Relaxed structures: Pm-3m LaZn(110) on Ibam SiSe2(110)

5 cells of LaZn(110) on 3 of SiSe2(110), with [1-11] along [1-11]; the film is strained by +2.9% and −1.9% in the plane and −0.8% along its normal. The learned potential PET-MAD placed the film on the substrate, for up to three pairs of terminations. DFT then relaxed up to 6 Å on each side of the interface, with the rest of the substrate held and the rest of the film rigid, and the same atoms of each slab alone.

The interface (25 La, 48 Se, 24 Si and 25 Zn atoms), relaxed in r2SCAN+rVV10:
122
Lattice="2.9254 5.68 0 -14.6269 5.68 0 0 0 44.8" pbc="T T F"
Se -5.868 3.573 6.77
Se -0.018 3.573 6.77
Se -8.794 9.253 6.77
Se -8.796 5.561 8.11
Se -2.945 5.561 8.11
Se -11.721 11.241 8.11
Si -7.332 3.853 8.493
Si -4.407 3.853 8.494
Si -1.481 3.853 8.493
Si 1.444 3.853 8.494
Si -10.257 9.533 8.493
Si -7.332 9.533 8.494
Se -2.946 2.138 8.846
Se -11.722 7.819 8.846
Se -5.872 7.819 8.846
Se -5.869 4.134 10.222
Se -0.018 4.134 10.222
Se -8.794 9.814 10.222
Se 0 0.337 11.891
Se -8.776 6.017 11.891
Se -2.925 6.017 11.891
Se -2.925 2.368 13.156
Se -11.702 8.048 13.156
Se -5.851 8.048 13.156
Si -1.463 0.674 13.612
Si -13.164 6.354 13.612
Si -10.239 6.354 13.612
Si -7.314 6.354 13.612
Si -4.388 6.354 13.612
Si -1.463 6.354 13.612
Se -11.701 4.661 14.068
Se -5.851 4.661 14.068
Se 0 4.661 14.068
Se 0 1.011 15.333
Se -8.776 6.691 15.333
Se -2.925 6.691 15.333
Se -2.925 2.84 16.989
Se -11.701 8.52 16.989
Se -5.851 8.52 16.989
Se -11.701 4.871 18.255
Se -5.851 4.871 18.255
Se 0 4.871 18.255
Si -7.314 3.177 18.711
Si -4.388 3.177 18.711
Si -1.463 3.177 18.711
Si 1.463 3.177 18.711
Si -10.239 8.857 18.711
Si -7.314 8.857 18.711
Se 0 1.484 19.167
Se -8.776 7.164 19.167
Se -2.925 7.164 19.167
Se -8.776 3.514 20.432
Se -2.925 3.514 20.432
Se -11.702 9.194 20.432
Se -11.107 5.815 22.236
Se 0.691 5.633 22.313
Se -5.927 4.586 22.374
Se -2.971 6.774 22.975
Si -4.038 4.867 23.669
Si -1.125 5.634 23.674
Se -2.088 3.527 23.85
Si -9.416 5.759 23.828
Se -10.976 9.41 23.924
Si -12.499 5.549 24.022
Si -7.425 4.619 24.175
Si 1.96 5.335 24.246
Se 0.618 1.541 24.43
Se -8.398 7.623 24.605
Se -5.26 8.424 25.353
Se -10.977 5.305 25.768
Se -0.578 6.428 25.83
Se -4.614 4.723 25.904
La -7.32 5.704 26.856
La -10.125 8.434 26.955
La -1.856 3.808 27.066
La 2.284 5.84 27.123
La -3.127 7.511 27.095
Zn 1.279 2.804 27.713
Zn -6.072 8.498 27.79
Zn -12.16 6.002 27.947
Zn -4.641 4.866 28.44
Zn -0.406 6.966 28.442
Zn -7.124 3.761 29.648
Zn -10.666 10.151 29.723
Zn -1.043 2.208 29.779
Zn -2.495 5.721 29.762
Zn -9.266 7.253 29.851
La -10.354 4.28 30.156
La -5.988 6.748 30.235
La 0.638 4.939 30.313
La -12.458 7.523 30.373
La -4.143 3.009 30.557
La 0.001 0.721 32.868
Zn -3.218 1.289 32.868
Zn 1.463 3.561 32.868
La -1.755 4.129 32.868
Zn -4.973 4.697 32.868
La -8.191 5.265 32.868
Zn -11.409 5.833 32.868
La -3.51 7.537 32.868
Zn -6.728 8.105 32.868
La -9.946 8.673 32.868
La -4.093 2.989 35.404
La -10.529 4.125 35.404
La 0.587 5.261 35.404
La -5.848 6.397 35.404
La -12.284 7.533 35.404
Zn -0.871 2.428 35.597
Zn -7.307 3.563 35.597
Zn -2.627 5.835 35.597
Zn -9.062 6.971 35.597
Zn -10.818 10.38 35.597
Zn -3.221 1.292 37.903
Zn 1.459 3.564 37.903
Zn -4.976 4.7 37.903
Zn -11.412 5.836 37.903
Zn -6.732 8.108 37.903
La -0.005 0.724 38.088
La -1.76 4.132 38.088
La -8.196 5.268 38.088
La -3.515 7.54 38.088
La -9.951 8.676 38.088

The strained slab of Pm-3m LaZn(110) alone (25 La and 25 Zn atoms), relaxed in r2SCAN+rVV10:
50
Lattice="2.9254 5.68 0 -14.6269 5.68 0 0 0 24" pbc="T T F"
La 0.044 0.736 6.752
La -1.717 4.142 6.752
La -8.148 5.281 6.75
La -3.47 7.551 6.753
La -9.91 8.685 6.752
Zn -3.175 1.298 7.03
Zn 1.499 3.582 7.03
Zn -4.933 4.71 7.031
Zn -11.364 5.839 7.03
Zn -6.69 8.123 7.028
Zn -0.837 2.442 9.215
Zn -7.273 3.58 9.215
Zn -2.592 5.841 9.216
Zn -9.027 6.979 9.215
Zn -10.784 10.39 9.216
La -4.057 3.004 9.498
La -10.492 4.141 9.499
La 0.628 5.282 9.499
La -5.807 6.419 9.497
La -12.244 7.551 9.496
La 0.042 0.735 12.002
Zn -3.175 1.303 12.002
Zn 1.505 3.575 12.002
La -1.713 4.143 12.002
Zn -4.931 4.711 12.002
La -8.149 5.279 12.002
Zn -11.367 5.847 12.002
La -3.468 7.551 12.002
Zn -6.686 8.119 12.002
La -9.904 8.687 12.002
La -4.051 3.003 14.538
La -10.487 4.139 14.538
La 0.629 5.275 14.538
La -5.806 6.411 14.538
La -12.242 7.547 14.538
Zn -0.829 2.442 14.731
Zn -7.265 3.578 14.731
Zn -2.585 5.85 14.731
Zn -9.021 6.986 14.731
Zn -10.776 10.394 14.731
Zn -3.179 1.306 17.037
Zn 1.502 3.578 17.037
Zn -4.934 4.714 17.037
Zn -11.37 5.85 17.037
Zn -6.69 8.122 17.037
La 0.037 0.738 17.222
La -1.718 4.146 17.222
La -8.154 5.282 17.222
La -3.473 7.554 17.222
La -9.909 8.69 17.222
